Relaxed crystal structures

Bi14Mo5O36 (C2), relaxed in HSE06:
{"group": "C2", "cell": {"a": 34.63, "b": 5.689, "c": 8.686, "beta": 99.79}, "sites": [["Bi", "4c", 0.0258, 0.0006, 0.3262], ["Bi", "4c", 0.0517, 0.5, 0.603], ["Bi", "4c", 0.1043, 0.4696, 0.266], ["Bi", "4c", 0.1302, 0.9629, 0.5536], ["Bi", "4c", 0.1804, 0.0163, 0.2225], ["Bi", "4c", 0.2098, 0.5683, 0.5309], ["Bi", "4c", 0.2419, 0.0074, 0.8071], ["Mo", "2a", 0, 0.4806, 0], ["Mo", "4c", 0.0817, 0.9777, 0.9384], ["Mo", "4c", 0.1626, 0.5196, 0.9022], ["O", "2b", 0, 0.2021, 0.5], ["O", "2b", 0, 0.7002, 0.5], ["O", "4c", 0.0131, 0.3108, 0.8462], ["O", "4c", 0.0389, 0.6566, 0.0902], ["O", "4c", 0.0451, 0.8445, 0.7982], ["O", "4c", 0.0694, 0.131, 0.1019], ["O", "4c", 0.0716, 0.2708, 0.4222], ["O", "4c", 0.0759, 0.7558, 0.4486], ["O", "4c", 0.1043, 0.1741, 0.8296], ["O", "4c", 0.1186, 0.7733, 0.0164], ["O", "4c", 0.1295, 0.6126, 0.7329], ["O", "4c", 0.1481, 0.2034, 0.3728], ["O", "4c", 0.152, 0.716, 0.3966], ["O", "4c", 0.1564, 0.3646, 0.0787], ["O", "4c", 0.1932, 0.3262, 0.8208], ["O", "4c", 0.1955, 0.7484, 0.9626], ["O", "4c", 0.1981, 0.9091, 0.6248], ["O", "4c", 0.2313, 0.7316, 0.3429], ["O", "4c", 0.2322, 0.2185, 0.3037]]}

Ir2Mo3O12 (R-3c), relaxed in HSE06:
{"group": "R-3c", "cell": {"a": 9.257, "c": 23.843}, "sites": [["Ir", "12c", 0, 0, 0.1427], ["Mo", "18e", 0.2806, 0, 0.25], ["O", "36f", 0.0365, 0.1914, 0.905], ["O", "36f", 0.0403, 0.1913, 0.1913]]}

Cu2MoO4 (P4/nbm), relaxed in HSE06:
{"group": "P4/nbm", "origin": 2, "cell": {"a": 7.564, "c": 4.688}, "sites": [["Cu", "4e", 0, 0, 0], ["Mo", "2d", 0.75, 0.25, 0.5], ["O", "8m", 0.1164, 0.8836, 0.283]]}

Au2MoO4 (I41/amd), relaxed in HSE06:
{"group": "I4_1/amd", "origin": 2, "cell": {"a": 9.44, "c": 7.326}, "sites": [["Au", "8c", 0, 0, 0], ["Mo", "4b", 0, 0.25, 0.375], ["O", "16h", 0, 0.0975, 0.2387]]}

Cu4MoO5 (P-43m), relaxed in HSE06:
{"group": "P-43m", "cell": {"a": 6.211}, "sites": [["Mo", "1a", 0, 0, 0], ["O", "1b", 0.5, 0.5, 0.5], ["O", "4e", 0.1627, 0.1627, 0.1627], ["Cu", "4e", 0.3301, 0.3301, 0.3301]]}

HfMo3O8 (P3m1), relaxed in HSE06:
{"group": "P3m1", "cell": {"a": 5.673, "c": 4.899}, "sites": [["Hf", "1a", 0, 0, 0.491], ["Mo", "3d", 0.4811, 0.5189, 0.0189], ["O", "1b", "1/3", "2/3", 0.302], ["O", "1c", "2/3", "1/3", 0.8287], ["O", "3d", 0.8326, 0.1674, 0.2409], ["O", "3d", 0.1656, 0.8344, 0.7746]]}

SnMo3O8 (P3m1), relaxed in HSE06:
{"group": "P3m1", "cell": {"a": 5.663, "c": 4.818}, "sites": [["Sn", "1a", 0, 0, 0.491], ["Mo", "3d", 0.4817, 0.5183, 0.0125], ["O", "1b", "1/3", "2/3", 0.2977], ["O", "1c", "2/3", "1/3", 0.8195], ["O", "3d", 0.8327, 0.1673, 0.2358], ["O", "3d", 0.1653, 0.8347, 0.7632]]}

GeMo3O8 (P63mc), relaxed in HSE06:
{"group": "P6_3mc", "cell": {"a": 5.783, "c": 9.491}, "sites": [["Ge", "2b", "1/3", "2/3", 0.936], ["Mo", "6c", 0.1404, 0.8596, 0.2492], ["O", "2a", 0, 0, 0.3976], ["O", "2b", "1/3", "2/3", 0.1261], ["O", "6c", 0.5033, 0.4967, 0.3642], ["O", "6c", 0.1593, 0.8407, 0.6301]]}

Ca2Mo3O8 (P63mc), relaxed in r2SCAN:
{"group": "P6_3mc", "cell": {"a": 5.843, "c": 11.049}, "sites": [["Ca", "2b", "1/3", "2/3", 0.963], ["Ca", "2b", "1/3", "2/3", 0.5157], ["Mo", "6c", 0.1454, 0.8546, 0.2569], ["O", "2a", 0, 0, 0.3873], ["O", "2b", "1/3", "2/3", 0.1642], ["O", "6c", 0.4858, 0.5142, 0.3557], ["O", "6c", 0.1601, 0.8399, 0.6483]]}
